Relaxed structures from a DFT study of an O vacancy near the interface of amorphous HfO2 on monolayer MoS2

They can include metastable forms and reference structures, such as a clean host or a free molecule. Learned potentials proposed many of the starting structures, and made any amorphous part.

A reaction's end (H10Hf46Mo16O95S32, charge +2), relaxed in HSE06+D3(BJ):
199
Lattice="12.6898 0 0 0 10.9897 0 0 0 19.6023" pbc="T T T"
S 1.218 7.068 1.44
S 10.731 7.055 1.44
S 2.814 9.844 1.441
S 12.329 9.849 1.422
S 1.215 1.587 1.48
S 4.383 1.594 1.468
S 7.559 1.589 1.467
S 10.741 1.601 1.503
S 2.794 4.328 1.49
S 5.976 4.317 1.476
S 9.159 4.307 1.497
S 12.315 4.314 1.476
S 4.377 7.082 1.472
S 7.556 7.069 1.454
S 5.971 9.846 1.475
S 9.146 9.858 1.456
Mo 10.749 8.906 2.95
Mo 2.8 0.672 3.005
Mo 5.975 0.672 3.008
Mo 9.139 0.674 3.008
Mo 12.323 0.656 3.011
Mo 1.212 3.419 3.022
Mo 4.389 3.421 3.012
Mo 7.559 3.412 3.016
Mo 10.74 3.421 3.047
Mo 2.801 6.167 3.003
Mo 5.973 6.162 2.997
Mo 9.139 6.16 2.994
Mo 12.324 6.16 2.986
Mo 1.217 8.908 2.957
Mo 4.391 8.915 2.991
Mo 7.554 8.906 2.98
S 1.202 1.585 4.536
S 4.394 1.593 4.534
S 5.973 4.343 4.544
S 1.218 7.091 4.517
S 4.392 7.087 4.533
S 7.555 7.087 4.527
S 10.726 7.087 4.497
S 2.791 9.802 4.507
S 5.979 9.82 4.538
S 9.156 9.791 4.478
S 12.333 9.791 4.489
S 7.552 1.581 4.553
S 10.718 1.559 4.563
S 2.808 4.343 4.561
S 9.136 4.345 4.561
S 12.33 4.358 4.559
H 2.844 0.996 6.326
H 2.645 0.264 6.364
H 11.364 7.867 6.598
H 8.948 10.006 6.666
H 8.951 3.408 7.138
O 12.118 7.783 7.19
O 11.889 10.686 7.188
O 12.002 2.499 7.356
H 6.265 5.413 7.425
O 9.132 10.646 7.357
Hf 10.642 1.136 7.459
O 6.75 6.244 7.542
O 3.473 6.543 7.633
O 8.884 2.799 7.888
O 5.279 3.891 7.859
O 4.281 9.83 7.922
O 1.307 4.824 7.974
O 1.916 9.885 8.011
O 2.665 2.661 8.165
Hf 3.483 4.661 8.214
O 5.146 1.119 8.289
Hf 12.571 6.131 8.348
O 11.113 4.859 8.427
Hf 3.09 0.604 8.463
Hf 12.681 9.461 8.477
Hf 3.204 8.226 8.594
O 7.536 8.912 8.551
Hf 6.597 2.61 8.668
Hf 0.661 2.953 8.693
Hf 6.001 10.226 8.841
O 1.168 7.666 8.977
O 7.507 0.655 9.232
O 1.04 1.067 9.327
Hf 7.18 6.955 9.274
O 10.496 0.629 9.378
O 10.752 8.75 9.441
Hf 9.136 9.956 9.406
O 9.125 6.321 9.45
O 5.224 7.912 9.527
O 7.474 4.357 9.608
Hf 9.602 4.301 9.676
O 3.669 5.112 10.169
O 3.225 0.185 10.382
O 11.325 3.095 10.435
O 12.29 6.369 10.369
O 5.998 2.483 10.548
O 1.092 3.699 10.531
O 0.473 9.695 10.469
O 2.992 8.115 10.678
O 5.843 10.496 10.778
O 8.701 2.622 10.943
O 8.497 8.45 10.869
Hf 10.221 7.237 10.964
O 6.428 6.144 11.092
Hf 4.54 6.85 11.249
Hf 0.872 7.852 11.19
Hf 1.227 0.475 11.277
Hf 10.398 1.506 11.264
O 8.945 10.878 11.281
Hf 7.175 1.006 11.411
O 10.335 5.209 11.4
Hf 6.809 4.11 11.618
Hf 2.826 3.953 11.735
Hf 12.294 4.591 11.723
Hf 4.118 10.165 11.926
O 1.519 5.512 12.057
O 11.674 8.107 12.103
O 12.118 0.758 12.212
O 2.061 2.107 12.32
O 4.9 4.134 12.398
O 5.169 8.469 12.431
O 2.167 10.204 12.529
Hf 8.318 9.239 12.768
O 4.654 0.6 13.044
O 6.975 2.372 13.01
O 8.218 4.647 13.03
O 9.335 7.333 13.001
O 3.771 6.443 13.129
O 1.53 7.874 13.054
O 9.874 1.67 13.241
O 7.192 10.822 13.158
O 12.435 3.513 13.39
O 10.017 9.778 13.501
O 12.241 6.096 13.719
O 2.764 4.051 13.781
Hf 11.207 0.332 14.145
Hf 1.796 6.085 14.079
Hf 11.103 7.91 14.076
O 6.07 5.898 14.22
Hf 1.396 2.497 14.266
Hf 8.621 2.997 14.277
Hf 5.041 7.665 14.323
Hf 8.109 6.251 14.414
O 7.212 8.266 14.351
Hf 1.646 9.419 14.425
Hf 5.997 0.871 14.465
Hf 4.683 4.449 14.515
O 12.301 9.574 14.495
O 1.786 0.472 14.755
O 3.605 9.041 14.842
O 4.833 2.456 15.156
O 10.065 6.163 15.163
Hf 11.626 4.76 15.26
O 12.5 1.685 15.376
O 10.271 3.231 15.443
O 0.983 4.532 15.413
O 1.332 7.53 15.425
O 7.603 1.774 15.528
O 7.89 4.501 15.517
O 3.503 5.873 15.498
O 5.763 10.293 15.661
O 10.235 0.501 15.816
O 10.039 8.677 15.879
O 2.305 2.54 16.173
O 5.299 7.792 16.343
O 12.039 6.455 16.538
O 7.898 6.918 16.469
O 5.332 4.478 16.61
Hf 7.109 8.876 16.571
O 1.694 9.619 16.694
Hf 1.335 0.651 16.794
Hf 3.949 9.459 16.858
Hf 11.284 2.029 17.064
Hf 4.288 2.392 17.13
Hf 10.226 7.091 17.142
O 8.132 10.493 17.135
O 11.872 4.009 17.218
O 3.396 0.477 17.345
Hf 7.257 5.044 17.331
Hf 0.868 7.684 17.323
O 12.113 0.077 17.439
Hf 1.266 3.94 17.367
Hf 10.303 10.149 17.369
Hf 7.808 1.52 17.508
Hf 3.85 5.946 17.487
O 3.123 7.869 17.82
O 5.868 1.52 17.923
O 1.694 5.877 17.908
O 11.667 8.434 17.965
O 0.591 2.154 18.054
O 7.874 3.405 18.128
O 3.311 3.949 18.064
O 5.711 9.402 18.13
O 9.789 1.222 18.197
O 9.204 5.633 18.226
O 9.022 8.495 18.259
O 5.726 6.078 18.509
H 5.895 10.267 18.515
H 9.577 4.852 18.64
H 5.899 6.87 19.023
H 8.881 8.345 19.194
